Relaxed structures: P63/mmc MoTe2(0001) on F-43m BeS(110)

10 cells of MoTe2(0001) on 6 of BeS(110), with [1-100] along [1-1-2]; the film is strained by −3.0% and −5.0% in the plane and +3.3% along its normal. The learned potential PET-MAD placed the film on the substrate, for up to three pairs of terminations. DFT then relaxed up to 6 Å on each side of the interface, with the rest of the substrate held and the rest of the film rigid, and the same atoms of each slab alone.

The interface (66 Be, 40 Mo, 66 S and 80 Te atoms), relaxed in r2SCAN+rVV10:
252
Lattice="3.4399 4.8647 0 -13.7595 9.7294 0 0 0 60.48" pbc="T T F"
S -1.722 3.59 7.099
S 1.717 3.59 7.099
S -8.602 8.455 7.099
S -5.162 8.455 7.099
S -1.722 8.455 7.099
S -8.602 13.319 7.099
Be -3.442 4.526 7.59
Be -0.002 4.526 7.59
Be -10.322 9.39 7.59
Be -6.882 9.39 7.59
Be -3.442 9.39 7.59
Be -10.322 14.255 7.59
Be -1.718 2.434 8.849
Be 1.722 2.434 8.849
Be -8.598 7.299 8.849
Be -5.158 7.299 8.849
Be -1.718 7.299 8.849
Be -8.597 12.164 8.849
S 0.002 1.22 8.907
S -6.878 6.085 8.907
S -3.438 6.085 8.907
S 0.002 6.085 8.907
S -10.318 10.949 8.907
S -6.878 10.949 8.907
S -1.719 3.641 10.605
S 1.72 3.641 10.605
Be -3.439 4.861 10.635
Be 0.001 4.861 10.635
S -8.599 8.506 10.605
S -5.159 8.506 10.605
S -1.719 8.506 10.605
Be -10.319 9.726 10.635
Be -6.879 9.726 10.635
Be -3.439 9.726 10.635
S -8.599 13.371 10.605
Be -10.319 14.591 10.635
S 0 1.216 12.329
Be -1.72 2.432 12.329
Be 1.72 2.432 12.329
S -6.88 6.081 12.329
S -3.44 6.081 12.329
S 0 6.081 12.329
Be -8.6 7.297 12.329
Be -5.16 7.297 12.329
Be -1.72 7.297 12.329
S -10.32 10.946 12.329
S -6.88 10.946 12.329
Be -8.6 12.162 12.329
Be 0 0 14.049
S -5.16 3.649 14.049
S -1.72 3.648 14.049
S 1.72 3.649 14.049
Be -6.88 4.865 14.049
Be -3.44 4.865 14.049
Be 0 4.865 14.049
S -12.04 8.513 14.049
S -8.6 8.513 14.049
S -5.16 8.513 14.049
Be -10.32 9.729 14.049
Be -6.88 9.729 14.049
S 0 1.216 15.768
Be -1.72 2.432 15.768
Be 1.72 2.432 15.768
S -6.88 6.081 15.768
S -3.44 6.081 15.768
S 0 6.081 15.768
Be -8.6 7.297 15.768
Be -5.16 7.297 15.768
Be -1.72 7.297 15.768
S -10.32 10.946 15.768
S -6.88 10.946 15.768
Be -8.6 12.162 15.768
Be 0 0 17.488
S -5.16 3.648 17.488
S -1.72 3.648 17.488
S 1.72 3.649 17.488
Be -6.88 4.865 17.488
Be -3.44 4.865 17.488
Be 0 4.865 17.488
S -12.04 8.513 17.488
S -8.6 8.513 17.488
S -5.16 8.513 17.488
Be -10.32 9.729 17.488
Be -6.88 9.729 17.488
S 0 1.216 19.208
Be -1.72 2.432 19.208
Be 1.72 2.432 19.208
S -6.88 6.081 19.208
S -3.44 6.081 19.208
S 0 6.081 19.208
Be -8.6 7.297 19.208
Be -5.16 7.297 19.208
Be -1.72 7.297 19.208
S -10.32 10.946 19.208
S -6.88 10.946 19.208
Be -8.6 12.162 19.208
S -1.719 3.64 20.927
S 1.72 3.64 20.928
Be -3.438 4.861 20.907
Be 0.001 4.86 20.909
S -8.602 8.504 20.924
S -5.161 8.503 20.929
S -1.718 8.506 20.922
Be -10.321 9.726 20.91
Be -6.882 9.723 20.907
Be -3.441 9.724 20.907
S -8.6 13.369 20.93
Be -10.319 14.589 20.909
S 0.004 1.222 22.638
S -6.885 6.086 22.636
S -3.437 6.09 22.637
S 0.003 6.086 22.639
S -6.885 10.946 22.638
S -10.322 10.953 22.641
Be -1.714 2.435 22.688
Be 1.722 2.441 22.694
Be -8.609 7.299 22.68
Be -5.164 7.299 22.694
Be -1.716 7.304 22.681
Be -8.601 12.167 22.696
Be -3.429 4.558 23.981
Be 0.006 4.558 23.99
Be -10.327 9.429 23.997
Be -6.887 9.414 23.984
Be -3.447 9.422 23.983
Be -10.317 14.292 23.991
S -1.712 3.592 24.428
S 1.726 3.602 24.434
S -8.612 8.456 24.416
S -5.166 8.46 24.434
S -1.715 8.474 24.41
S -8.602 13.33 24.435
Te -10.581 10.493 27.844
Te 0.388 2.713 27.881
Te -2.369 4.672 27.938
Te 0.731 6.123 27.885
Te -5.087 6.59 27.939
Te -7.808 8.54 27.933
Te -4.725 10.006 27.929
Te -7.471 11.939 27.873
Te -10.257 13.91 27.872
Te -2.016 8.057 27.977
Mo -0.744 1.095 29.725
Mo -0.387 4.503 29.745
Mo -11.726 8.879 29.699
Mo -8.642 10.351 29.727
Mo -11.396 12.276 29.7
Mo -3.476 3.03 29.775
Mo -6.234 5.001 29.803
Mo -3.152 6.441 29.806
Mo -8.984 6.931 29.757
Mo -5.867 8.392 29.781
Te -10.248 13.888 31.547
Te 0.422 2.695 31.567
Te -2.324 4.64 31.622
Te 0.768 6.096 31.603
Te -1.987 8.059 31.636
Te -7.853 8.567 31.593
Te -4.757 10.023 31.633
Te -10.605 10.494 31.559
Te -7.514 11.967 31.578
Te -5.096 6.611 31.654
Te -0.721 1.111 35.142
Te -3.473 3.057 35.142
Te -0.377 4.516 35.142
Te -6.224 5.003 35.142
Te -3.129 6.462 35.142
Te -8.976 6.949 35.142
Te -5.881 8.408 35.142
Te -11.728 8.895 35.142
Te -8.632 10.354 35.142
Te -11.384 12.3 35.142
Mo 0.422 2.725 36.99
Mo -2.33 4.671 36.99
Mo 0.766 6.13 36.99
Mo -5.082 6.617 36.99
Mo -1.986 8.076 36.99
Mo -7.834 8.562 36.99
Mo -4.738 10.022 36.99
Mo -10.586 10.508 36.99
Mo -7.49 11.968 36.99
Mo -10.242 13.914 36.99
Te -0.72 1.111 38.84
Te -3.472 3.057 38.84
Te -0.376 4.517 38.84
Te -6.224 5.003 38.84
Te -3.128 6.463 38.84
Te -8.976 6.949 38.84
Te -5.88 8.408 38.84
Te -11.728 8.895 38.84
Te -8.632 10.354 38.84
Te -11.384 12.3 38.84
Te 0.423 2.727 42.501
Te -2.329 4.672 42.501
Te 0.767 6.132 42.501
Te -5.081 6.618 42.501
Te -1.985 8.078 42.501
Te -7.833 8.564 42.501
Te -4.737 10.024 42.501
Te -10.585 10.51 42.501
Te -7.489 11.97 42.501
Te -10.241 13.915 42.501
Mo -0.721 1.113 44.349
Mo -3.472 3.058 44.349
Mo -0.377 4.518 44.349
Mo -6.224 5.004 44.349
Mo -3.128 6.464 44.349
Mo -8.976 6.95 44.349
Mo -5.88 8.409 44.349
Mo -11.728 8.896 44.349
Mo -8.632 10.355 44.349
Mo -11.384 12.301 44.349
Te 0.422 2.725 46.197
Te -2.33 4.671 46.197
Te 0.766 6.131 46.197
Te -5.082 6.617 46.197
Te -1.986 8.076 46.197
Te -7.833 8.563 46.197
Te -4.738 10.022 46.197
Te -10.585 10.509 46.197
Te -7.489 11.968 46.197
Te -10.241 13.914 46.197
Te -0.717 1.11 49.75
Te -3.469 3.056 49.75
Te -0.373 4.515 49.75
Te -6.221 5.002 49.75
Te -3.125 6.461 49.75
Te -8.973 6.948 49.75
Te -5.877 8.407 49.75
Te -11.725 8.893 49.75
Te -8.629 10.353 49.75
Te -11.381 12.299 49.75
Mo 0.424 2.724 51.598
Mo -2.328 4.67 51.598
Mo 0.768 6.129 51.598
Mo -5.08 6.616 51.598
Mo -1.984 8.075 51.598
Mo -7.832 8.562 51.598
Mo -4.736 10.021 51.598
Mo -10.584 10.507 51.598
Mo -7.488 11.967 51.598
Mo -10.24 13.913 51.598
Te -0.717 1.108 53.442
Te -3.468 3.054 53.442
Te -0.373 4.514 53.442
Te -6.22 5 53.442
Te -3.124 6.46 53.442
Te -8.972 6.946 53.442
Te -5.876 8.406 53.442
Te -11.724 8.892 53.442
Te -8.628 10.351 53.442
Te -11.38 12.297 53.442

The strained slab of P63/mmc MoTe2(0001) alone (40 Mo and 80 Te atoms), relaxed in r2SCAN+rVV10:
120
Lattice="3.4399 4.8647 0 -13.7595 9.7294 0 0 0 40.32" pbc="T T F"
Te 0.409 2.722 7.39
Te -2.343 4.668 7.39
Te 0.753 6.128 7.39
Te -5.095 6.615 7.39
Te -1.998 8.074 7.39
Te -7.846 8.56 7.39
Te -4.75 10.019 7.39
Te -10.598 10.507 7.39
Te -7.502 11.965 7.39
Te -10.255 13.912 7.389
Mo -0.734 1.109 9.234
Mo -3.486 3.055 9.234
Mo -0.39 4.514 9.234
Mo -6.237 5.001 9.234
Mo -3.141 6.46 9.233
Mo -8.989 6.947 9.234
Mo -5.893 8.406 9.234
Mo -11.742 8.892 9.233
Mo -8.645 10.352 9.234
Mo -11.397 12.298 9.234
Te 0.407 2.723 11.082
Te -2.345 4.669 11.082
Te 0.751 6.128 11.082
Te -5.096 6.614 11.083
Te -2.001 8.074 11.083
Te -7.848 8.561 11.082
Te -4.752 10.02 11.082
Te -10.6 10.506 11.082
Te -7.504 11.966 11.083
Te -10.257 13.911 11.083
Te -0.723 1.122 14.63
Te -3.475 3.068 14.63
Te -0.379 4.527 14.63
Te -6.227 5.014 14.63
Te -3.131 6.473 14.63
Te -8.979 6.96 14.63
Te -5.883 8.419 14.63
Te -11.731 8.906 14.63
Te -8.635 10.365 14.63
Te -11.387 12.311 14.63
Mo 0.419 2.736 16.478
Mo -2.333 4.682 16.478
Mo 0.763 6.141 16.478
Mo -5.085 6.628 16.478
Mo -1.989 8.087 16.478
Mo -7.837 8.574 16.478
Mo -4.741 10.033 16.478
Mo -10.588 10.52 16.478
Mo -7.492 11.979 16.478
Mo -10.244 13.925 16.478
Te -0.723 1.123 18.328
Te -3.475 3.068 18.328
Te -0.379 4.528 18.328
Te -6.227 5.014 18.328
Te -3.131 6.474 18.328
Te -8.979 6.96 18.328
Te -5.883 8.42 18.328
Te -11.731 8.906 18.328
Te -8.635 10.366 18.328
Te -11.387 12.311 18.328
Te 0.42 2.738 21.989
Te -2.332 4.684 21.989
Te 0.764 6.143 21.989
Te -5.084 6.63 21.989
Te -1.988 8.089 21.989
Te -7.836 8.575 21.989
Te -4.74 10.035 21.989
Te -10.588 10.521 21.989
Te -7.492 11.981 21.989
Te -10.244 13.927 21.989
Mo -0.723 1.124 23.837
Mo -3.475 3.07 23.837
Mo -0.379 4.529 23.837
Mo -6.227 5.015 23.837
Mo -3.131 6.475 23.837
Mo -8.979 6.961 23.837
Mo -5.883 8.421 23.837
Mo -11.731 8.907 23.837
Mo -8.635 10.367 23.837
Mo -11.387 12.312 23.837
Te 0.419 2.736 25.685
Te -2.332 4.682 25.685
Te 0.763 6.142 25.685
Te -5.084 6.628 25.685
Te -1.988 8.088 25.685
Te -7.836 8.574 25.685
Te -4.74 10.034 25.685
Te -10.588 10.52 25.685
Te -7.492 11.979 25.685
Te -10.244 13.925 25.685
Te -0.72 1.121 29.238
Te -3.472 3.067 29.238
Te -0.376 4.526 29.238
Te -6.224 5.013 29.238
Te -3.128 6.472 29.238
Te -8.976 6.959 29.238
Te -5.88 8.418 29.238
Te -11.728 8.905 29.238
Te -8.632 10.364 29.238
Te -11.384 12.31 29.238
Mo 0.421 2.735 31.087
Mo -2.331 4.681 31.087
Mo 0.765 6.14 31.087
Mo -5.083 6.627 31.087
Mo -1.987 8.086 31.087
Mo -7.834 8.573 31.087
Mo -4.739 10.032 31.087
Mo -10.586 10.519 31.087
Mo -7.49 11.978 31.087
Mo -10.242 13.924 31.087
Te -0.719 1.12 32.931
Te -3.471 3.066 32.931
Te -0.375 4.525 32.931
Te -6.223 5.011 32.931
Te -3.127 6.471 32.931
Te -8.975 6.957 32.931
Te -5.879 8.417 32.931
Te -11.727 8.903 32.931
Te -8.631 10.363 32.931
Te -11.383 12.309 32.931
